Relaxed point defects in InAs (F-43m)

Each is one defect in a periodic cell, named by the atoms that it adds and removes. Nearby atoms may have rearranged, and its site needn't be the most stable one. Unless it was free, the lattice is the bulk crystal's, which may come from another functional.

One As vacancy (As26In27, charge -3), relaxed in r2SCAN:
53
Lattice="9.1639 0 -9.1639 0 9.1639 -9.1639 9.1639 9.1639 0" pbc="T T T"
In 15.27 15.293 -18.276
In 9.711 9.439 -18.019
As 13.616 13.675 -16.897
As 16.9 16.864 -16.87
In 11.677 9.411 -15.585
In 9.739 12.11 -15.565
In 6.216 9.166 -15.29
In 15.119 12.175 -15.296
In 12.264 15.268 -15.265
In 18.266 15.262 -15.26
As 13.58 10.548 -13.876
As 7.783 10.774 -13.866
As 10.663 7.606 -13.757
As 16.736 13.661 -13.788
As 13.804 16.825 -13.763
As 10.716 13.781 -13.718
In 9.134 9.139 -12.26
In 12.257 12.182 -12.272
In 12.223 6.141 -12.231
In 3.093 9.143 -12.184
In 15.268 9.318 -12.226
In 6.118 12.213 -12.214
In 18.276 12.186 -12.191
In 15.271 15.226 -12.23
As 10.648 4.618 -10.739
As 7.567 7.664 -10.696
As 13.779 7.651 -10.712
As 10.685 10.67 -10.71
As 13.796 13.66 -10.681
As 7.636 13.753 -10.68
As 10.73 16.785 -10.673
As 16.953 10.554 -10.585
As 4.441 10.774 -10.576
In 6.247 3.011 -9.169
In 3.128 6.098 -9.185
In 9.112 6.115 -9.191
In 6.01 9.167 -9.15
In 12.232 9.153 -9.173
In 9.17 12.206 -9.162
In 11.627 2.937 -8.89
As 7.753 4.513 -7.572
As 10.687 7.624 -7.644
As 4.5 7.689 -7.572
As 7.606 10.683 -7.64
As 13.781 10.68 -7.644
As 10.696 13.745 -7.641
In 6.128 6.122 -6.148
In 9.156 9.158 -6.107
In 12.224 12.205 -6.119
As 4.595 4.58 -4.593
As 7.612 7.654 -4.564
As 10.7 10.675 -4.573
In 9.175 6.155 -3.033

One As vacancy (As26In27, charge -1), relaxed in r2SCAN:
53
Lattice="9.1639 0 -9.1639 0 9.1639 -9.1639 9.1639 9.1639 0" pbc="T T T"
In 15.313 15.316 -18.315
In 9.568 9.42 -17.987
As 13.767 13.723 -16.779
As 16.862 16.855 -16.835
In 11.77 9.53 -15.662
In 12.216 15.254 -15.283
In 15.27 18.281 -15.311
In 15.221 12.125 -15.217
In 9.147 12.271 -15.175
In 18.283 15.286 -15.247
As 13.629 10.514 -13.861
As 10.693 7.708 -13.824
As 13.762 16.759 -13.756
As 7.621 10.646 -13.74
As 10.733 13.738 -13.708
As 16.792 13.68 -13.75
In 12.209 6.174 -12.273
In 12.287 12.131 -12.261
In 9.175 9.12 -12.205
In 15.281 9.228 -12.217
In 18.273 12.135 -12.184
In 15.275 15.209 -12.222
In 9.177 15.315 -12.183
In 12.199 18.271 -12.247
As 10.668 4.567 -10.726
As 7.625 7.594 -10.69
As 13.753 7.628 -10.699
As 4.59 10.641 -10.72
As 10.686 10.684 -10.693
As 7.641 13.75 -10.689
As 13.761 13.68 -10.691
As 10.685 16.835 -10.658
As 16.916 10.535 -10.584
In 3.097 6.125 -9.204
In 9.168 6.086 -9.156
In 12.222 9.154 -9.175
In 15.33 12.137 -9.212
In 9.183 12.231 -9.153
In 6.112 9.127 -9.141
As 7.637 4.545 -7.638
As 10.692 7.622 -7.642
As 4.486 7.731 -7.613
As 7.641 10.686 -7.645
As 13.741 10.683 -7.64
As 10.69 13.784 -7.643
In 6.061 6.172 -6.128
In 9.158 9.153 -6.111
In 12.197 12.226 -6.136
As 4.565 4.592 -4.605
As 7.633 7.627 -4.58
As 10.694 10.68 -4.595
In 6.106 3.101 -3.066
In 3.14 3.133 -0.087

One As vacancy (As26In27, charge -2, atomic moments summing to 0.5 μB), loosely relaxed in r2SCAN:
53
Lattice="9.1639 0 -9.1639 0 9.1639 -9.1639 9.1639 9.1639 0" pbc="T T T"
In 9.628 9.238 -17.923
As 13.722 13.756 -16.804
As 16.835 16.801 -16.804
In 11.761 9.229 -15.686
In 9.55 12.267 -15.596
In 6.187 9.182 -15.272
In 15.161 12.147 -15.256
In 18.259 15.223 -15.236
In 12.265 15.315 -15.241
As 13.567 10.506 -13.915
As 7.781 10.802 -13.887
As 10.647 7.613 -13.768
As 16.756 13.638 -13.736
As 10.72 13.781 -13.74
As 13.796 16.851 -13.724
In 9.142 9.181 -12.273
In 12.25 12.152 -12.307
In 12.218 6.142 -12.237
In 3.078 9.175 -12.17
In 15.277 9.277 -12.22
In 15.274 15.23 -12.227
In 18.294 12.156 -12.148
As 10.661 4.611 -10.706
As 7.585 7.686 -10.729
As 13.76 7.652 -10.708
As 10.686 10.684 -10.71
As 13.787 13.637 -10.723
As 7.636 13.744 -10.693
As 10.73 16.779 -10.68
As 4.438 10.799 -10.558
As 16.974 10.518 -10.536
In 6.216 2.988 -9.192
In 15.282 6.136 -9.156
In 9.12 6.155 -9.208
In 6.038 9.184 -9.175
In 12.223 9.165 -9.169
In 9.169 12.215 -9.16
In 12.283 15.22 -9.223
In 11.842 3.098 -8.835
As 4.549 7.631 -7.653
As 7.662 4.592 -7.646
As 10.691 7.633 -7.642
As 7.615 10.686 -7.644
As 13.769 10.684 -7.642
As 10.691 13.751 -7.643
In 6.107 6.135 -6.116
In 9.162 9.166 -6.115
In 12.212 12.21 -6.127
As 4.577 4.579 -4.594
As 7.628 7.652 -4.572
As 10.696 10.684 -4.574
In 6.108 3.058 -3.059
In 9.172 6.142 -3.04

One As vacancy (As26In27, charge -4, atomic moments summing to 0.6 μB), relaxed in r2SCAN:
53
Lattice="9.1639 0 -9.1639 0 9.1639 -9.1639 9.1639 9.1639 0" pbc="T T T"
In 15.264 15.31 -18.261
In 11.792 11.92 -17.998
In 9.642 9.549 -17.902
As 13.649 13.675 -16.9
As 16.869 16.873 -16.85
In 11.758 9.506 -15.687
In 9.59 11.913 -15.625
In 6.159 9.135 -15.262
In 15.155 12.197 -15.288
In 12.215 15.202 -15.283
In 9.114 6.145 -15.242
As 13.604 10.574 -13.88
As 10.713 7.678 -13.795
As 7.696 10.729 -13.803
As 10.614 13.704 -13.803
As 16.777 13.671 -13.768
As 13.742 16.766 -13.767
In 9.14 9.127 -12.259
In 12.224 12.208 -12.316
In 12.183 6.151 -12.224
In 3.084 9.129 -12.183
In 15.273 9.339 -12.224
In 6.12 12.226 -12.215
In 15.265 15.221 -12.232
In 9.223 15.323 -12.209
In 9.148 3.045 -12.144
As 10.75 4.546 -10.658
As 7.626 7.6 -10.697
As 13.777 7.665 -10.72
As 10.678 10.688 -10.717
As 13.75 13.675 -10.697
As 7.636 13.789 -10.688
As 16.935 10.581 -10.573
As 4.531 10.728 -10.64
As 10.671 16.863 -10.631
In 6.214 3.039 -9.176
In 9.158 6.046 -9.177
In 3.103 6.148 -9.2
In 6.068 9.13 -9.183
In 12.229 9.167 -9.181
In 9.165 12.237 -9.169
As 7.618 10.689 -7.652
As 7.724 4.514 -7.568
As 10.688 7.627 -7.646
As 4.535 7.692 -7.595
As 13.765 10.69 -7.635
As 10.692 13.777 -7.639
In 6.135 6.135 -6.165
In 3.059 3.069 -6.112
In 9.155 9.165 -6.101
As 4.593 4.613 -4.587
As 7.614 7.664 -4.555
As 10.704 10.687 -4.569

One In vacancy (As27In26, charge -3), relaxed in r2SCAN:
53
Lattice="9.1639 0 -9.1639 0 9.1639 -9.1639 9.1639 9.1639 0" pbc="T T T"
In 12.103 12.114 -18.262
In 15.332 15.347 -18.203
As 10.398 10.462 -17.1
As 16.943 16.98 -16.936
As 13.718 13.7 -16.838
In 12.086 9.283 -15.41
In 9.234 12.115 -15.393
In 15.239 12.214 -15.25
In 12.224 15.225 -15.268
In 18.208 15.342 -15.332
In 15.322 18.235 -15.322
As 10.68 7.644 -13.793
As 13.734 10.619 -13.758
As 7.615 10.705 -13.774
As 10.654 13.701 -13.773
As 16.825 13.704 -13.734
As 13.742 16.78 -13.75
In 9.153 9.169 -12.254
In 12.24 12.213 -12.254
In 12.22 6.169 -12.212
In 6.131 12.252 -12.2
In 15.264 15.228 -12.229
In 9.294 15.349 -12.153
In 12.175 18.234 -12.164
In 15.391 9.298 -12.098
In 18.254 12.134 -12.113
As 10.707 4.578 -10.71
As 7.629 7.626 -10.7
As 13.794 7.653 -10.678
As 4.562 10.705 -10.713
As 10.687 10.689 -10.696
As 13.759 13.703 -10.669
As 7.647 13.808 -10.682
As 10.564 16.98 -10.541
As 17.061 10.501 -10.425
In 12.167 15.34 -9.28
In 9.162 6.081 -9.165
In 6.079 9.169 -9.173
In 12.247 9.173 -9.156
In 15.374 12.134 -9.235
In 9.163 12.252 -9.164
As 7.618 4.577 -7.621
As 4.542 7.643 -7.646
As 10.693 7.629 -7.633
As 7.635 10.688 -7.637
As 13.771 10.704 -7.62
As 10.685 13.799 -7.643
In 6.12 6.169 -6.103
In 9.173 9.173 -6.075
In 12.202 12.243 -6.121
As 4.582 4.61 -4.581
As 7.652 7.653 -4.527
As 10.708 10.703 -4.549

One In vacancy (As27In26, charge -2, atomic moments summing to 0.6 μB), relaxed in r2SCAN:
53
Lattice="9.1639 0 -9.1639 0 9.1639 -9.1639 9.1639 9.1639 0" pbc="T T T"
In 12.091 12.121 -18.253
In 15.307 15.329 -18.246
As 10.392 10.436 -17.104
As 16.893 16.922 -16.885
As 13.715 13.7 -16.829
In 12.088 9.292 -15.406
In 9.243 12.121 -15.403
In 15.237 12.211 -15.25
In 12.215 15.237 -15.278
In 18.25 15.325 -15.304
In 15.305 18.309 -15.303
As 10.692 7.651 -13.783
As 13.734 10.62 -13.758
As 7.634 10.715 -13.765
As 10.663 13.701 -13.776
As 13.741 16.782 -13.75
As 16.814 13.706 -13.733
In 12.241 12.211 -12.255
In 12.219 6.165 -12.209
In 9.158 9.167 -12.247
In 15.271 15.241 -12.221
In 9.252 15.331 -12.181
In 12.191 18.309 -12.184
In 15.388 9.306 -12.102
In 18.242 12.142 -12.105
As 10.704 4.571 -10.709
As 7.634 7.629 -10.696
As 13.788 7.661 -10.69
As 4.569 10.715 -10.694
As 10.69 10.691 -10.697
As 13.759 13.706 -10.678
As 7.645 13.79 -10.685
As 10.613 16.922 -10.592
As 17.065 10.478 -10.423
In 9.162 6.079 -9.166
In 6.086 9.167 -9.168
In 12.241 9.17 -9.161
In 15.383 12.141 -9.245
In 9.165 12.243 -9.163
In 12.191 15.323 -9.234
As 7.621 4.57 -7.623
As 10.688 7.631 -7.639
As 4.551 7.651 -7.633
As 7.634 10.691 -7.635
As 13.765 10.714 -7.639
As 10.689 13.781 -7.637
In 3.049 3.082 -6.112
In 6.124 6.164 -6.105
In 9.169 9.171 -6.083
As 4.583 4.613 -4.581
As 10.689 10.715 -4.557
As 7.641 7.661 -4.535
In 6.123 3.093 -3.044

One interstitial As atom (As28In27, charge +1), loosely relaxed in r2SCAN:
55
Lattice="9.1639 0 -9.1639 0 9.1639 -9.1639 9.1639 9.1639 0" pbc="T T T"
In 9.235 9.213 -18.262
In 12.25 12.25 -18.292
As 10.743 10.744 -16.751
As 13.799 13.78 -16.781
As 16.881 16.856 -16.737
In 12.244 9.198 -15.251
In 9.202 12.249 -15.242
As 13.092 13.052 -14.415
As 16.927 13.722 -13.769
As 13.707 16.902 -13.787
As 10.744 7.667 -13.706
As 7.659 10.735 -13.719
As 13.782 10.712 -13.719
As 10.716 13.774 -13.695
In 14.934 14.936 -12.545
In 12.267 6.141 -12.187
In 9.024 9.032 -12.241
In 6.128 12.254 -12.199
In 15.389 9.217 -12.111
In 9.182 15.37 -12.111
In 12.103 12.113 -11.904
As 7.397 7.425 -10.917
As 10.742 4.63 -10.654
As 13.795 7.674 -10.663
As 4.605 10.735 -10.672
As 7.66 13.778 -10.67
As 10.532 10.534 -10.639
As 16.884 10.758 -10.61
As 13.703 13.694 -10.575
As 10.752 16.85 -10.619
In 9.026 6.112 -9.295
In 6.076 9.041 -9.292
In 9.182 12.241 -9.151
In 6.151 3.073 -9.081
In 3.072 6.134 -9.08
In 12.249 9.189 -9.149
In 6.229 15.377 -9.147
As 10.533 7.705 -7.792
As 7.686 10.544 -7.793
As 7.667 4.619 -7.588
As 4.612 7.655 -7.59
As 13.751 10.7 -7.614
As 10.71 13.734 -7.613
In 12.102 6.419 -6.221
In 6.456 12.157 -6.227
In 6.154 0.063 -6.094
In 3.084 3.072 -6.077
In 0.097 6.148 -6.086
In 6.137 6.136 -6.066
In 9.174 9.193 -6.081
As 4.603 4.605 -4.559
As 10.709 10.702 -4.575
As 7.665 7.669 -4.54
In 3.068 0.061 -3.014
In 0.088 3.079 -3.006

One interstitial As atom (As28In27, charge -1), loosely relaxed in r2SCAN:
55
Lattice="9.1639 0 -9.1639 0 9.1639 -9.1639 9.1639 9.1639 0" pbc="T T T"
As 16.887 16.766 -16.887
As 10.787 10.76 -16.807
As 13.81 13.778 -16.785
In 9.165 12.156 -15.293
In 15.304 18.12 -15.309
In 12.218 15.222 -15.233
As 10.706 7.614 -13.799
As 7.612 10.607 -13.828
As 13.763 10.679 -13.764
As 10.644 13.653 -13.787
As 16.793 13.783 -13.813
As 13.725 16.773 -13.724
In 9.163 3.168 -12.274
In 9.174 9.157 -12.266
In 6.137 12.153 -12.279
In 12.234 12.217 -12.231
In 15.244 15.23 -12.22
As 11.691 16.219 -11.699
As 16.804 10.764 -10.789
As 7.637 13.647 -10.789
As 10.719 4.623 -10.714
As 7.642 7.617 -10.732
As 13.798 7.611 -10.705
As 10.72 10.64 -10.721
As 4.632 10.759 -10.65
As 13.796 13.657 -10.652
As 9.745 16.228 -9.739
In 9.214 0.28 -9.218
In 12.278 3.161 -9.159
In 9.176 6.134 -9.168
In 3.1 6.151 -9.186
In 6.143 9.152 -9.189
In 12.267 9.155 -9.173
In 9.206 12.214 -9.209
In 15.298 12.16 -9.163
In 6.195 15.22 -9.214
As 7.669 4.545 -7.667
As 7.677 10.679 -7.672
As 10.792 13.655 -7.656
As 4.627 7.629 -7.649
As 10.736 7.617 -7.636
As 13.826 10.609 -7.616
In 9.226 15.223 -6.201
In 6.138 6.055 -6.135
In 3.083 9.148 -6.134
In 9.196 9.15 -6.134
In 6.141 12.183 -6.133
In 12.273 12.154 -6.147
As 4.603 4.542 -4.61
As 7.649 7.628 -4.623
As 10.652 10.762 -4.626
In 3.065 0.269 -3.058
In 3.101 6.126 -3.1
In 9.172 6.145 -3.083
In 6.134 9.147 -3.08

One interstitial In atom (As27In28, charge +3), relaxed in r2SCAN:
55
Lattice="9.1639 0 -9.1639 0 9.1639 -9.1639 9.1639 9.1639 0" pbc="T T T"
In 12.156 12.154 -18.301
As 10.64 10.658 -16.783
As 16.784 16.794 -16.789
As 13.756 13.686 -16.741
In 9.145 6.136 -15.281
In 12.191 9.167 -15.281
In 15.273 18.302 -15.281
In 13.953 13.815 -13.921
As 13.818 10.743 -13.829
As 10.615 13.772 -13.783
As 10.695 7.621 -13.745
As 7.578 10.68 -13.729
As 16.759 13.699 -13.749
As 13.728 16.728 -13.722
In 9.209 9.216 -12.298
In 12.214 6.109 -12.214
In 15.272 9.169 -12.198
In 12.16 12.247 -12.178
In 18.31 12.151 -12.153
In 12.167 18.294 -12.164
In 6.266 6.292 -11.948
As 10.699 4.556 -10.697
As 13.742 7.62 -10.697
As 4.556 10.692 -10.698
As 10.721 10.699 -10.722
As 16.776 10.658 -10.652
As 7.587 13.742 -10.68
As 10.657 16.762 -10.67
As 7.808 7.767 -10.566
As 13.783 13.779 -10.644
In 6.031 9.163 -9.178
In 12.293 9.208 -9.207
In 9.238 12.314 -9.235
In 9.151 18.297 -9.158
In 6.113 3.008 -9.119
In 9.163 5.989 -9.15
In 3.026 6.134 -9.114
In 15.272 6.133 -9.139
As 10.589 7.746 -7.789
As 7.846 10.531 -7.842
As 7.601 4.572 -7.611
As 4.582 7.642 -7.614
As 13.725 10.685 -7.589
As 10.687 13.746 -7.595
In 6.386 11.957 -6.367
In 11.957 6.269 -6.235
In 9.104 3.004 -6.118
In 3.056 3.07 -6.077
In 6.095 6.115 -6.095
In 9.191 9.157 -6.032
As 4.573 4.596 -4.572
As 7.607 7.649 -4.589
As 10.702 10.693 -4.557
In 6.077 3.067 -3.051
In 9.093 6.133 -3.029

One interstitial In atom (As27In28, charge +2, atomic moments summing to 0.6 μB), relaxed in r2SCAN:
55
Lattice="9.1639 0 -9.1639 0 9.1639 -9.1639 9.1639 9.1639 0" pbc="T T T"
As 10.677 10.682 -16.802
As 13.754 13.728 -16.795
As 16.796 16.807 -16.802
In 9.16 6.131 -15.291
In 15.282 18.324 -15.281
As 10.69 7.628 -13.751
As 13.763 10.685 -13.764
In 13.804 13.736 -13.797
As 16.786 13.732 -13.755
As 7.61 10.703 -13.748
As 10.685 13.741 -13.748
As 13.738 16.784 -13.74
In 9.168 9.185 -12.292
In 12.218 6.122 -12.217
In 18.322 12.195 -12.194
In 9.153 15.278 -12.195
In 12.189 18.319 -12.195
In 12.095 12.092 -12.089
In 6.252 6.262 -12.036
As 10.697 4.579 -10.704
As 13.752 7.628 -10.694
As 4.567 10.7 -10.71
As 16.796 10.683 -10.678
As 7.621 13.741 -10.696
As 13.744 13.745 -10.678
As 10.676 16.794 -10.68
As 7.746 7.74 -10.594
As 10.626 10.611 -10.623
In 12.192 3.032 -9.164
In 9.163 6.032 -9.161
In 6.025 9.163 -9.177
In 12.297 9.183 -9.164
In 18.323 9.163 -9.161
In 9.182 12.281 -9.175
In 6.122 3.037 -9.148
In 3.026 6.121 -9.147
As 7.757 10.56 -7.762
As 10.601 7.732 -7.746
As 7.624 4.58 -7.623
As 4.573 7.625 -7.631
As 13.748 10.706 -7.609
As 10.694 13.745 -7.615
In 12.048 6.256 -6.255
In 6.294 12.023 -6.295
In 9.152 3.036 -6.121
In 3.063 3.073 -6.09
In 6.109 6.121 -6.104
In 3.033 9.157 -6.129
In 9.181 9.16 -6.034
As 4.58 4.602 -4.578
As 7.637 7.626 -4.576
As 10.704 10.703 -4.571
In 6.094 3.07 -3.06
In 6.132 9.153 -3.036
In 6.129 6.126 -0.002

In in place of one As atom (As26In28, charge -2), loosely relaxed in r2SCAN:
54
Lattice="9.1639 0 -9.1639 0 9.1639 -9.1639 9.1639 9.1639 0" pbc="T T T"
In 9.192 9.167 -18.297
In 15.285 15.295 -18.308
In 10.703 10.759 -16.793
As 13.769 13.77 -16.836
As 16.785 16.792 -16.804
In 9.15 6.131 -15.255
In 6.116 9.15 -15.259
In 15.236 12.221 -15.275
In 12.212 15.233 -15.283
As 13.745 10.659 -13.751
As 13.73 16.775 -13.756
As 10.699 7.625 -13.727
As 7.59 10.691 -13.701
As 16.799 13.719 -13.748
As 10.656 13.759 -13.738
In 12.217 12.22 -12.262
In 9.165 3.06 -12.18
In 12.204 6.129 -12.221
In 3.065 9.153 -12.206
In 9.156 9.156 -12.228
In 15.279 9.218 -12.216
In 9.194 15.288 -12.215
In 15.273 15.258 -12.222
As 10.721 4.608 -10.712
As 7.644 7.615 -10.688
As 13.762 7.643 -10.703
As 4.624 10.693 -10.735
As 10.689 10.693 -10.7
As 16.806 10.665 -10.685
As 13.741 13.721 -10.699
As 7.64 13.766 -10.693
As 10.683 16.791 -10.706
In 6.145 3.063 -9.168
In 3.072 6.13 -9.181
In 9.172 6.081 -9.16
In 6.103 9.155 -9.176
In 12.232 9.167 -9.172
In 9.164 12.232 -9.165
As 7.613 4.612 -7.612
As 4.606 7.621 -7.634
As 10.693 7.636 -7.639
As 7.63 10.692 -7.641
As 13.756 10.695 -7.633
As 10.693 13.764 -7.636
In 9.113 3.046 -6.081
In 3.061 3.069 -6.105
In 6.11 6.13 -6.122
In 3.04 9.153 -6.133
In 9.159 9.166 -6.099
As 4.586 4.602 -4.58
As 7.63 7.642 -4.566
As 10.696 10.695 -4.574
In 6.111 3.072 -3.05
In 3.093 3.056 -0.039

In in place of one As atom (As26In28, charge -1, atomic moments summing to 0.6 μB), loosely relaxed in r2SCAN:
54
Lattice="9.1639 0 -9.1639 0 9.1639 -9.1639 9.1639 9.1639 0" pbc="T T T"
In 10.704 10.73 -16.791
As 13.786 13.783 -16.793
As 16.789 16.775 -16.804
In 9.149 6.108 -15.257
In 15.25 12.196 -15.261
In 12.226 15.275 -15.269
In 15.283 18.316 -15.282
As 7.641 10.696 -13.754
As 10.693 7.601 -13.723
As 13.748 10.645 -13.745
As 16.794 13.717 -13.745
As 10.702 13.784 -13.707
As 13.753 16.801 -13.742
In 9.17 9.155 -12.229
In 15.279 9.201 -12.215
In 12.232 12.196 -12.244
In 18.314 12.199 -12.197
In 15.272 15.253 -12.221
In 12.215 18.317 -12.21
As 10.674 4.627 -10.737
As 7.621 7.643 -10.704
As 13.758 7.636 -10.698
As 16.805 10.65 -10.69
As 4.575 10.699 -10.687
As 10.69 10.687 -10.695
As 7.637 13.742 -10.692
As 13.748 13.717 -10.7
As 10.693 16.772 -10.708
In 12.246 3.195 -9.204
In 3.074 6.109 -9.179
In 9.156 6.124 -9.175
In 15.288 6.126 -9.163
In 0.019 9.137 -9.156
In 6.098 9.158 -9.156
In 12.226 9.16 -9.17
In 9.171 12.225 -9.159
In 15.296 12.199 -9.182
As 7.597 4.623 -7.657
As 4.602 7.606 -7.632
As 10.691 7.635 -7.638
As 7.636 10.688 -7.639
As 13.749 10.689 -7.638
As 10.694 13.755 -7.636
In 3.054 3.059 -6.112
In 9.128 3.192 -6.076
In 6.107 6.125 -6.105
In 3.048 9.123 -6.106
In 9.161 9.161 -6.102
As 4.586 4.578 -4.582
As 7.633 7.636 -4.572
As 10.694 10.689 -4.58
In 6.112 3.06 -3.053
In 3.063 6.125 -3.061
In 9.168 6.126 -3.042

As in place of one In atom (As65In63, charge +2), relaxed in r2SCAN:
128
Lattice="-12.2185 0 12.2185 0 12.2185 12.2185 -12.2185 12.2185 0" pbc="T T T"
As 0 0 0
In -6.109 6.109 0.005
In -3.057 3.057 0.06
In -9.159 9.158 0.067
In -3.057 0.063 3.057
In -6.121 3.063 3.065
In -0.065 3.06 3.061
In -9.15 6.092 3.067
In -3.067 6.12 3.067
In -6.096 9.147 3.069
In -12.153 9.158 3.059
In -9.16 12.154 3.061
As -4.582 4.579 4.582
As -7.634 7.63 4.585
As -10.689 10.689 4.611
As -13.743 13.744 4.61
In -6.109 -0.001 6.109
In -9.151 3.063 6.096
In -3.068 3.064 6.123
In -12.212 6.11 6.107
In -6.109 6.102 6.109
In -0.006 6.11 6.112
In -9.15 9.147 6.123
In -3.068 9.147 6.096
In -15.27 9.169 6.113
In -12.217 12.217 6.141
In -6.11 12.207 6.109
In -9.169 15.27 6.116
As -7.636 4.58 7.636
As -10.696 7.637 7.64
As -4.584 7.63 7.634
As -13.749 10.688 7.644
As -7.639 10.693 7.64
As -16.8 13.74 7.64
As -10.688 13.748 7.645
As -13.742 16.796 7.639
In -9.16 0.064 9.161
In -12.156 3.06 9.158
In -6.098 3.064 9.154
In -15.27 6.115 9.167
In -9.151 6.12 9.152
In -3.069 6.093 9.151
In -6.122 9.147 9.15
In -18.325 9.169 9.168
In -12.215 9.169 9.168
In -0.064 9.159 9.161
In -15.27 12.222 9.169
In -9.169 12.213 9.169
In -3.06 12.155 9.157
In -12.223 15.267 9.169
In -6.115 15.27 9.167
In -9.169 18.322 9.169
As -10.694 4.609 10.694
As -13.75 7.645 10.688
As -7.639 7.637 10.696
As -16.795 10.688 10.69
As -10.693 10.692 10.693
As -4.609 10.69 10.688
As -19.83 13.745 10.697
As -13.744 13.743 10.694
As -7.644 13.748 10.686
As -16.8 16.797 10.697
As -10.688 16.792 10.689
As -13.746 19.825 10.691
In -9.163 3.059 12.158
In -12.219 6.143 12.218
In -6.11 6.109 12.215
In -15.27 9.169 12.223
In -9.168 9.168 12.214
In -3.059 9.158 12.153
In -18.298 12.218 12.222
In -12.219 12.218 12.219
In -6.14 12.217 12.215
In -15.269 15.267 12.215
In -9.169 15.266 12.222
In -12.219 18.296 12.219
As -13.744 4.608 13.743
As -16.798 7.637 13.742
As -19.827 10.69 13.75
As -13.744 10.693 13.745
As -7.643 10.687 13.748
As -22.987 13.667 13.673
As -10.693 13.742 13.744
As -4.607 13.743 13.74
As -19.874 16.782 13.749
As -13.748 16.792 13.749
As -7.637 16.795 13.74
As -10.69 19.824 13.747
As -16.778 19.876 13.748
As -13.668 22.983 13.669
As -10.688 7.644 13.75
As -16.794 13.749 13.751
In -9.168 6.115 15.271
In -12.223 9.168 15.269
In -6.112 9.168 15.269
In -15.269 12.214 15.269
In -9.168 12.221 15.268
In -18.323 15.27 15.269
In -12.214 15.267 15.268
In -15.269 18.322 15.267
As -13.742 7.637 16.798
As -16.797 10.693 16.798
As -10.688 10.688 16.794
As -19.875 13.749 16.783
As -13.75 13.748 16.793
As -7.637 13.739 16.798
As -22.908 16.783 16.784
As -16.802 16.803 16.801
As -10.695 16.796 16.798
As -19.854 19.857 16.802
As -13.748 19.876 16.778
As -16.779 22.909 16.779
In -9.167 9.169 18.325
In -12.22 12.217 18.296
In -15.269 15.27 18.321
In -18.328 18.33 18.328
As -13.747 10.69 19.827
As -10.695 13.744 19.828
As -16.783 13.749 19.872
As -19.855 16.803 19.855
As -13.749 16.784 19.871
As -22.907 19.876 19.878
As -16.802 19.857 19.854
As -19.876 22.91 19.877
As -16.783 16.782 22.907
As -19.877 19.876 22.908
As -13.67 13.667 22.983
As -22.986 22.984 22.988

One interstitial As atom (As65In64, charge +3), loosely relaxed in r2SCAN:
129
Lattice="-12.2185 0 12.2185 0 12.2185 12.2185 -12.2185 12.2185 0" pbc="T T T"
In -3.066 0.002 3.067
In -9.162 6.119 3.055
In -6.106 9.179 3.077
In -3.154 6.228 3.167
In -9.05 12.13 3.167
In -12.219 15.286 3.257
As -4.586 4.569 4.594
As -7.634 7.643 4.582
As -10.714 10.694 4.593
As -13.777 13.72 4.63
In -6.109 0.015 6.108
In -6.1 6.14 6.117
In -15.273 9.178 6.106
In -9.138 9.179 6.114
In -3.062 9.185 6.125
In -6.095 12.217 6.123
In -15.272 15.289 6.149
In -12.209 12.226 6.15
In -9.158 15.278 6.151
In -12.221 18.344 6.151
As -7.623 4.569 7.631
As -4.568 7.646 7.649
As -10.711 7.656 7.629
As -13.752 10.701 7.637
As -7.629 10.706 7.647
As -16.796 13.747 7.638
As -10.687 13.756 7.654
As -13.739 16.809 7.653
In -9.152 0.003 9.149
In -9.047 6.23 9.064
In -3.119 12.162 9.098
In -18.332 9.179 9.162
In -12.21 9.209 9.161
In -6.09 9.185 9.158
In -15.265 12.233 9.171
In -9.159 12.229 9.172
In -18.284 15.29 9.162
In -12.215 15.281 9.18
In -6.141 15.281 9.162
In -15.263 18.337 9.173
In -9.169 18.333 9.172
In -12.22 21.362 9.165
As -10.695 4.57 10.713
As -13.782 7.69 10.654
As -7.615 7.662 10.722
As -16.801 10.702 10.682
As -10.69 10.711 10.694
As -4.576 10.703 10.725
As -19.804 13.72 10.655
As -13.743 13.754 10.694
As -7.643 13.76 10.695
As -16.783 16.809 10.697
As -10.689 16.811 10.694
As -13.738 19.858 10.698
As -12.195 3.093 12.236
In -12.219 6.318 12.22
In -15.277 9.21 12.224
In -9.156 9.211 12.216
In -18.287 12.228 12.226
In -12.216 12.238 12.22
In -6.14 12.228 12.217
In -21.174 15.286 12.217
In -15.256 15.282 12.221
In -9.175 15.282 12.22
In -3.239 15.289 12.223
In -18.283 18.345 12.217
In -12.216 18.326 12.22
In -6.146 18.344 12.225
In -15.269 21.363 12.218
In -9.162 21.358 12.225
In -12.212 24.264 12.224
As -13.727 4.57 13.739
As -16.809 7.656 13.724
As -19.846 10.695 13.719
As -13.744 10.711 13.746
As -22.926 13.78 13.724
As -16.784 13.757 13.748
As -10.69 13.755 13.746
As -13.742 16.811 13.747
As -7.648 16.811 13.744
As -10.689 19.853 13.746
As -10.653 7.691 13.784
As -7.633 10.706 13.757
As -4.622 13.728 13.783
As -19.804 16.849 13.785
As -16.792 19.871 13.759
As -13.771 22.882 13.785
In -12.222 9.211 15.28
In -6.105 9.179 15.274
In -15.266 12.23 15.276
In -9.168 12.236 15.269
In -18.285 15.278 15.279
In -12.217 15.283 15.261
In -6.145 15.291 15.277
In -15.262 18.334 15.269
In -21.364 18.355 15.291
In -12.208 21.358 15.276
As -13.717 7.661 16.819
As -16.791 10.706 16.805
As -10.681 10.706 16.802
As -19.835 13.79 16.82
As -13.742 13.761 16.792
As -7.637 13.752 16.801
As -22.871 16.847 16.849
As -16.797 16.824 16.802
As -10.692 16.812 16.788
As -19.847 19.878 16.808
As -13.75 19.87 16.801
As -16.805 22.921 16.806
In -9.164 9.179 18.33
In -12.222 12.228 18.295
In -15.274 15.282 18.296
In -9.16 15.292 18.292
In -18.328 18.342 18.327
In -12.209 18.344 18.292
As -10.656 13.729 19.814
As -13.776 16.85 19.815
As -16.809 19.878 19.847
As -19.85 22.921 19.848
As -13.713 10.702 19.858
As -16.799 13.79 19.856
As -19.853 16.823 19.858
As -22.898 19.87 19.86
In -12.215 15.289 21.199
In -15.292 18.355 21.364
As -13.721 13.771 22.938
As -16.841 16.849 22.879
As -19.856 19.87 22.902
As -22.872 22.883 22.88
